Relaxed point defects in Ca2PtAsTe (P63/mmc)

Each is one defect in a periodic cell, named by the atoms that it adds and removes. Nearby atoms may have rearranged, and its site needn't be the most stable one. Unless it was free, the lattice is the bulk crystal's, which may come from another functional.

One Ca vacancy (As14Ca27Pt14Te14), relaxed in r2SCAN:
69
Lattice="-8.5362 -7.3925 0 10.6702 -3.6963 0 0 0 16.0954" pbc="T T T"
Te 2.134 -11.071 0
Te -4.268 -7.398 0.008
Te 0.015 -7.402 0
Te 4.252 -7.401 0
Te -2.134 -3.696 0.023
Te 2.139 -3.694 0.008
Te 6.397 -3.694 0.008
Ca -2.089 -8.606 1.906
Ca 0.007 -4.982 1.911
Ca 4.262 -4.976 1.906
Ca -4.318 -4.908 1.911
Ca 8.579 -4.895 1.911
Ca 2.096 -1.203 1.906
As 0.035 -9.843 4.022
Pt -4.337 -7.374 4.02
Pt -0.011 -7.394 4.045
Pt 4.272 -7.382 4.045
As -2.156 -6.17 4.007
As 2.129 -6.197 4.022
As -6.432 -6.137 4.022
As 6.405 -6.136 4.007
Pt 2.153 -3.766 4.02
Pt -2.134 -3.696 4.005
Pt 6.453 -3.645 4.02
As 0.02 -2.479 4.007
As 4.268 -2.464 4.003
Pt 0.007 -0.009 4.045
Ca -2.148 -8.611 6.098
Ca 2.134 -8.625 6.1
Ca -4.258 -4.913 6.093
Ca -0.018 -4.927 6.093
Ca 4.287 -4.924 6.098
Ca 8.544 -4.945 6.093
Ca 2.129 -1.251 6.098
Te -4.275 -7.388 8.046
Te -0.002 -7.392 8.05
Te 4.27 -7.391 8.05
Te 2.134 -3.705 8.046
Te 6.41 -3.692 8.046
Te 0 -0.002 8.05
Te -2.134 -3.696 8.056
Ca 0.003 -9.855 9.998
Ca -6.405 -6.159 9.998
Ca -2.136 -6.164 9.998
Ca 2.134 -6.164 9.998
Ca 6.4 -6.157 9.998
Ca 0.004 -2.464 9.998
Ca 4.268 -2.464 9.989
As -2.135 -8.626 12.073
As 2.134 -8.625 12.076
Pt -4.269 -7.392 12.083
Pt -0.001 -7.39 12.074
Pt 4.271 -7.393 12.074
As -4.266 -4.93 12.08
As 0.001 -4.925 12.08
As 4.268 -4.927 12.073
As 8.533 -4.929 12.08
Pt -2.134 -3.696 12.083
Pt 2.134 -3.698 12.083
Pt 6.403 -3.696 12.083
As 2.135 -1.233 12.073
Pt -0.002 -0.003 12.074
Ca 0.023 -9.844 14.21
Ca -2.114 -6.168 14.195
Ca 2.134 -6.186 14.21
Ca 6.385 -6.174 14.195
Ca -6.424 -6.147 14.21
Ca 4.268 -2.464 14.17
Ca -0.003 -2.443 14.195
